Relaxed surfaces of RaPb (Cmcm)

Miller indices refer to the conventional cell with roughly a = 5.5 Å, b = 13.2 Å, c = 4.9 Å. A slab's termination, or an adsorbate's site, needn't be the most stable one. Unless it was free, the lattice is the bulk crystal's, which may come from another functional.

A (010) slab (4 Pb and 4 Ra atoms), relaxed in r2SCAN:
8
Lattice="4.9751 0 0 0 5.5237 0 0 0 26.005" pbc="T T F"
Ra 1.244 0 8.026
Pb 3.731 2.762 8.709
Pb 1.244 2.762 10.695
Ra 3.731 0 11.487
Ra 1.244 2.762 14.518
Pb 3.731 0 15.31
Pb 1.244 0 17.296
Ra 3.731 2.762 17.979
